Relaxed crystal structures

Y5Ir2Au (I4/mcm), relaxed in r2SCAN:
{"group": "I4/mcm", "cell": {"a": 7.612, "c": 13.506}, "sites": [["Y", "4c", 0, 0, 0], ["Y", "16l", 0.1644, 0.6644, 0.1379], ["Ir", "8h", 0.3637, 0.8637, 0], ["Au", "4a", 0, 0, 0.25]]}

YIr2B2 (Fddd), relaxed in r2SCAN:
{"group": "Fddd", "origin": 2, "cell": {"a": 5.825, "b": 9.28, "c": 10.778}, "sites": [["Y", "8a", 0.125, 0.125, 0.125], ["Ir", "16g", 0.125, 0.125, 0.497], ["B", "16f", 0.125, 0.4442, 0.125]]}

YIr4B4 (P42/n), relaxed in r2SCAN:
{"group": "P4_2/n", "origin": 2, "cell": {"a": 7.604, "c": 3.961}, "sites": [["Y", "2a", 0.25, 0.25, 0.25], ["Ir", "8g", 0.0894, 0.6408, 0.1378], ["B", "8g", 0.0274, 0.9072, 0.1396]]}

YAu2Si2 (I4/mmm), relaxed in LDA:
{"group": "I4/mmm", "cell": {"a": 4.184, "c": 10.053}, "sites": [["Y", "2a", 0, 0, 0], ["Au", "4d", 0, 0.5, 0.25], ["Si", "4e", 0, 0, 0.3871]]}

YIr3B2 (P6/mmm), relaxed in LDA:
{"group": "P6/mmm", "cell": {"a": 5.38, "c": 3.101}, "sites": [["Y", "1a", 0, 0, 0], ["Ir", "3g", 0.5, 0, 0.5], ["B", "2c", "1/3", "2/3", 0]]}
